Relaxed surfaces of LiRh3O6 (I41/amd)

Miller indices refer to the conventional cell with roughly a = 6.0 Å, c = 25.3 Å. A slab's termination, or an adsorbate's site, needn't be the most stable one. Unless it was free, the lattice is the bulk crystal's, which may come from another functional.

A (001) slab (4 Li, 24 O and 12 Rh atoms), relaxed in RPBE:
40
Lattice="6.1219 0 0 0 6.1219 0 0 0 25.6127" pbc="T T F"
O 0 3.297 7.313
O 0 5.886 7.313
Rh 1.47 4.591 7.43
Rh 4.651 4.591 7.43
O 3.061 3.338 7.461
O 3.061 5.844 7.461
Li 0 1.53 8.301
O 1.704 4.591 9.408
O 4.418 4.591 9.408
Rh 3.061 0.018 9.507
Rh 3.061 3.043 9.507
O 1.688 1.53 9.63
O 4.434 1.53 9.63
Li 0 4.591 10.713
O 3.061 0.279 11.493
O 3.061 2.782 11.493
Rh 1.507 1.53 11.696
Rh 4.615 1.53 11.696
O 0 0.128 11.858
O 0 2.933 11.858
O 1.402 1.53 13.755
O 4.72 1.53 13.755
Rh 0 0.024 13.917
Rh 0 3.037 13.917
O 1.252 4.591 14.12
O 4.87 4.591 14.12
Li 3.061 1.53 14.9
O 0 3.219 15.983
O 0 5.964 15.983
Rh 1.513 4.591 16.105
Rh 4.609 4.591 16.105
O 3.061 3.234 16.205
O 3.061 5.949 16.205
Li 0 1.53 17.311
Rh 3.061 0.06 18.182
Rh 3.061 3.001 18.182
O 1.808 4.591 18.152
O 4.314 4.591 18.152
O 1.767 1.53 18.299
O 4.355 1.53 18.299

A (001) slab with O added as an adsorbate (4 Li, 25 O and 12 Rh atoms), relaxed in RPBE with the first 27 atoms held:
41
Lattice="6.1219 0 0 0 6.1219 0 0 0 25.6127" pbc="T T F"
O 0 3.297 6.063
O 0 5.886 6.063
O 3.061 3.338 6.211
Rh 1.47 4.591 6.18
Rh 4.651 4.591 6.18
O 3.061 5.844 6.211
Li 0 1.53 7.051
O 1.704 4.591 8.158
O 4.418 4.591 8.158
Rh 3.061 0.018 8.257
Rh 3.061 3.043 8.257
O 1.688 1.53 8.38
O 4.434 1.53 8.38
Li 0 4.591 9.463
O 3.061 0.279 10.243
O 3.061 2.782 10.243
Rh 1.507 1.53 10.446
Rh 4.615 1.53 10.446
O 0 0.128 10.608
O 0 2.933 10.608
O 1.402 1.53 12.505
O 4.72 1.53 12.505
Rh 0 0.024 12.667
Rh 0 3.037 12.667
O 1.252 4.591 12.87
O 4.87 4.591 12.87
Li 3.061 1.53 13.65
O 0 3.212 14.721
O 0 5.945 14.721
O 3.061 3.225 14.918
Rh 1.532 4.602 14.857
Rh 4.59 4.602 14.857
O 3.061 5.929 14.977
Li 0 1.487 15.967
O 1.765 4.606 16.845
O 4.357 4.606 16.845
O 1.816 1.472 16.934
O 4.306 1.472 16.934
Rh 3.061 3.006 16.873
Rh 3.061 0.041 17.246
O 3.061 5.851 18.946

A (001) slab with Cl added as an adsorbate (1 Cl, 4 Li, 24 O and 12 Rh atoms), relaxed in RPBE with the first 27 atoms held:
41
Lattice="6.1219 0 0 0 6.1219 0 0 0 25.6127" pbc="T T F"
O 0 3.297 6.063
O 0 5.886 6.063
O 3.061 3.338 6.211
Rh 1.47 4.591 6.18
Rh 4.651 4.591 6.18
O 3.061 5.844 6.211
Li 0 1.53 7.051
O 1.704 4.591 8.158
O 4.418 4.591 8.158
Rh 3.061 0.018 8.257
Rh 3.061 3.043 8.257
O 1.688 1.53 8.38
O 4.434 1.53 8.38
Li 0 4.591 9.463
O 3.061 0.279 10.243
O 3.061 2.782 10.243
Rh 1.507 1.53 10.446
Rh 4.615 1.53 10.446
O 0 0.128 10.608
O 0 2.933 10.608
O 1.402 1.53 12.505
O 4.72 1.53 12.505
Rh 0 0.024 12.667
Rh 0 3.037 12.667
O 1.252 4.591 12.87
O 4.87 4.591 12.87
Li 3.061 1.53 13.65
O 0 3.203 14.727
O 0 5.931 14.73
O 3.061 3.206 14.895
Rh 1.524 4.576 14.855
Rh 4.597 4.576 14.855
O 3.061 5.922 14.982
Li 0 1.493 16.033
Rh 3.061 2.977 16.859
O 1.802 4.579 16.85
O 4.32 4.579 16.851
O 1.791 1.503 16.958
O 4.33 1.503 16.958
Rh 3.061 0.027 17.113
Cl 3.061 5.95 19.369

A (001) slab with Cl added as an adsorbate (1 Cl, 4 Li, 24 O and 12 Rh atoms), relaxed in RPBE with the first 27 atoms held:
41
Lattice="6.1219 0 0 0 6.1219 0 0 0 25.6127" pbc="T T F"
O 0 3.297 6.063
O 0 5.886 6.063
O 3.061 3.338 6.211
Rh 1.47 4.591 6.18
Rh 4.651 4.591 6.18
O 3.061 5.844 6.211
Li 0 1.53 7.051
O 1.704 4.591 8.158
O 4.418 4.591 8.158
Rh 3.061 0.018 8.257
Rh 3.061 3.043 8.257
O 1.688 1.53 8.38
O 4.434 1.53 8.38
Li 0 4.591 9.463
O 3.061 0.279 10.243
O 3.061 2.782 10.243
Rh 1.507 1.53 10.446
Rh 4.615 1.53 10.446
O 0 0.128 10.608
O 0 2.933 10.608
O 1.402 1.53 12.505
O 4.72 1.53 12.505
Rh 0 0.024 12.667
Rh 0 3.037 12.667
O 1.252 4.591 12.87
O 4.87 4.591 12.87
Li 3.061 1.53 13.65
O 0 3.205 14.71
O 0 5.978 14.71
O 3.061 3.303 14.926
Rh 1.494 4.591 14.876
Rh 4.628 4.591 14.876
O 3.061 5.88 14.926
Li 0 1.53 15.843
O 1.733 1.53 16.618
O 4.389 1.53 16.618
Rh 3.061 0.124 16.913
Rh 3.061 2.936 16.913
O 1.824 4.591 16.917
O 4.298 4.591 16.917
Cl 3.061 1.53 19.057
